Relaxed structures: Pm-3m PdCu3(111) on R-3m Bi2Te3(0001)

3 cells of PdCu3(111) on 4 of Bi2Te3(0001), with [11-2] along [1-210]; the film is strained by −2.1% and −2.1% in the plane and +1.6% along its normal. The learned potential PET-MAD placed the film on the substrate, for up to three pairs of terminations. DFT then relaxed up to 6 Å on each side of the interface, with the rest of the substrate held and the rest of the film rigid, and the same atoms of each slab alone.

The interface (24 Bi, 54 Cu, 18 Pd and 36 Te atoms), relaxed in r2SCAN+rVV10:
132
Lattice="8.7864 0 0 -4.3932 7.6092 0 0 0 56" pbc="T T F"
Te 0.007 0.005 7.218
Te 4.4 0.005 7.218
Te -2.189 3.81 7.218
Te 2.204 3.81 7.218
Bi 2.203 1.273 8.925
Bi 6.597 1.273 8.925
Bi 0.007 5.078 8.925
Bi 4.4 5.078 8.925
Te 0.003 2.54 10.989
Te 4.397 2.54 10.989
Te -2.193 6.345 10.989
Te 2.2 6.345 10.989
Bi 0 0 13.026
Bi 4.393 0 13.026
Bi -2.197 3.805 13.026
Bi 2.197 3.805 13.026
Te 2.197 1.268 14.745
Te 6.59 1.268 14.745
Te 0 5.073 14.745
Te 4.393 5.073 14.745
Te 0 2.536 17.757
Te 4.393 2.536 17.757
Te -2.197 6.341 17.757
Te 2.197 6.341 17.757
Bi 0 0 19.476
Bi 4.393 0 19.476
Bi -2.197 3.805 19.476
Bi 2.197 3.805 19.476
Te 2.197 1.268 21.515
Te 6.59 1.268 21.515
Te 0 5.073 21.515
Te 4.393 5.073 21.515
Bi 0 2.536 23.553
Bi 4.393 2.536 23.553
Bi -2.197 6.341 23.553
Bi 2.197 6.341 23.553
Te 0 0 25.272
Te 4.393 0 25.272
Te -2.197 3.805 25.272
Te 2.197 3.805 25.272
Te 2.197 1.268 28.284
Te 6.59 1.268 28.284
Te 0 5.073 28.284
Te 4.393 5.073 28.284
Bi 0 2.536 30.003
Bi 4.393 2.536 30.003
Bi -2.197 6.341 30.003
Bi 2.197 6.341 30.003
Te 4.408 0.012 32.057
Te -2.198 3.812 32.071
Te 2.19 3.821 32.054
Te -4.389 7.601 32.06
Bi 0.003 5.131 34.047
Bi 2.203 1.279 34.052
Bi 6.641 1.253 34.063
Bi 4.36 5.056 34.055
Te 4.399 2.525 35.861
Te 0.018 2.574 35.857
Te -2.217 6.367 35.857
Te 2.188 6.355 35.928
Pd -0.718 1.299 38.117
Pd 3.669 3.841 38.114
Pd -0.717 6.376 38.115
Cu 1.464 0.021 38.194
Cu 5.857 0.054 38.218
Cu 3.687 1.3 38.195
Cu 1.473 2.585 38.194
Cu 5.867 2.56 38.194
Cu -0.712 3.841 38.197
Cu -2.923 5.114 38.194
Cu 1.465 5.083 38.219
Cu 3.694 6.377 38.218
Cu 0.005 0.029 40.298
Cu 4.396 0.021 40.296
Pd 2.203 1.293 40.302
Cu 6.599 1.295 40.297
Cu 0 2.554 40.318
Cu 4.392 2.574 40.316
Pd -2.191 3.83 40.306
Cu 2.206 3.831 40.298
Cu 0.004 5.102 40.3
Cu 4.397 5.095 40.294
Cu -2.179 6.367 40.318
Pd 2.202 6.368 40.341
Cu 2.927 0.016 42.443
Cu 7.323 0.019 42.45
Cu 0.733 1.281 42.445
Pd 5.124 1.281 42.44
Cu 2.928 2.549 42.445
Cu -1.466 2.551 42.446
Pd 0.732 3.818 42.44
Cu 5.125 3.819 42.444
Cu -1.468 5.086 42.446
Cu 2.93 5.081 42.449
Pd -3.664 6.355 42.441
Cu 0.725 6.355 42.448
Cu 1.457 0.003 44.576
Cu 5.85 0.003 44.576
Cu 3.651 1.271 44.575
Pd 8.048 1.271 44.588
Cu 1.457 2.539 44.576
Cu 5.85 2.539 44.576
Cu -0.743 3.807 44.575
Pd 3.655 3.807 44.588
Cu 1.457 5.075 44.576
Cu 5.85 5.076 44.576
Pd -0.739 6.344 44.588
Cu 3.651 6.344 44.575
Cu 4.388 0.01 46.702
Pd 2.187 1.271 46.696
Cu 6.573 1.271 46.703
Cu -0.006 2.546 46.702
Cu 4.388 2.533 46.703
Cu 2.18 3.807 46.703
Pd 6.58 3.807 46.696
Cu -0.006 5.069 46.703
Cu 4.388 5.083 46.702
Cu -2.213 6.344 46.703
Pd 2.187 6.344 46.696
Cu 4.388 7.606 46.703
Cu 7.323 0.019 48.802
Cu 0.701 1.27 48.801
Cu 7.323 2.522 48.803
Cu 2.929 2.556 48.802
Cu 5.094 3.807 48.801
Cu -1.464 5.092 48.802
Cu 2.93 5.058 48.803
Cu 0.701 6.343 48.801
Cu -1.463 7.595 48.803
Pd 5.117 1.27 48.853
Pd 0.724 3.807 48.853
Pd 5.117 6.343 48.853

The strained slab of Pm-3m PdCu3(111) alone (54 Cu and 18 Pd atoms), relaxed in r2SCAN+rVV10:
72
Lattice="8.7864 0 0 -4.3932 7.6092 0 0 0 24" pbc="T T F"
Pd -0.712 1.323 6.637
Pd 3.681 3.859 6.637
Pd -0.712 6.396 6.637
Cu 1.474 0.037 6.692
Cu 5.868 0.074 6.692
Cu 3.702 1.324 6.692
Cu 1.475 2.61 6.692
Cu 5.867 2.574 6.692
Cu -0.691 3.86 6.693
Cu -2.919 5.146 6.693
Cu 1.474 5.11 6.692
Cu 3.702 6.397 6.692
Cu 4.408 0.047 8.792
Cu 0.017 0.057 8.793
Pd 2.215 1.321 8.805
Cu 6.613 1.321 8.793
Cu 0.015 2.582 8.792
Cu 4.409 2.594 8.794
Pd -2.178 3.857 8.805
Cu 2.22 3.858 8.793
Cu 0.016 5.13 8.794
Cu 4.408 5.119 8.792
Cu -2.173 6.394 8.794
Pd 2.215 6.394 8.805
Cu 2.941 0.044 10.933
Cu 7.335 0.045 10.933
Cu 0.745 1.312 10.933
Pd 5.138 1.313 10.925
Cu -1.452 2.58 10.933
Cu 2.941 2.581 10.933
Pd 0.745 3.849 10.925
Cu 5.138 3.849 10.933
Cu -1.452 5.117 10.933
Cu 2.941 5.117 10.933
Pd -3.648 6.385 10.925
Cu 0.745 6.385 10.933
Cu 1.475 0.041 13.057
Cu 5.868 0.041 13.057
Pd -0.721 1.31 13.068
Cu 3.668 1.31 13.056
Cu 1.475 2.578 13.057
Cu 5.868 2.578 13.057
Cu -0.725 3.846 13.056
Pd 3.672 3.846 13.068
Cu -2.918 5.114 13.057
Cu 1.475 5.114 13.057
Pd -0.721 6.382 13.068
Cu 3.668 6.382 13.056
Cu 0.012 0.035 15.183
Cu 4.406 0.048 15.182
Pd 2.205 1.31 15.176
Cu 6.591 1.309 15.183
Cu 0.012 2.585 15.182
Cu 4.405 2.571 15.183
Pd -2.188 3.846 15.176
Cu 2.198 3.846 15.183
Cu 0.012 5.108 15.183
Cu 4.406 5.121 15.182
Cu -2.196 6.382 15.183
Pd 2.205 6.382 15.176
Cu 2.948 0.024 17.283
Cu 7.34 0.058 17.282
Cu 0.719 1.309 17.282
Pd 5.135 1.309 17.333
Cu -1.445 2.56 17.283
Cu 2.947 2.594 17.282
Pd 0.742 3.845 17.333
Cu 5.112 3.845 17.282
Cu -1.446 5.13 17.282
Cu 2.948 5.097 17.283
Pd -3.652 6.382 17.333
Cu 0.719 6.382 17.282
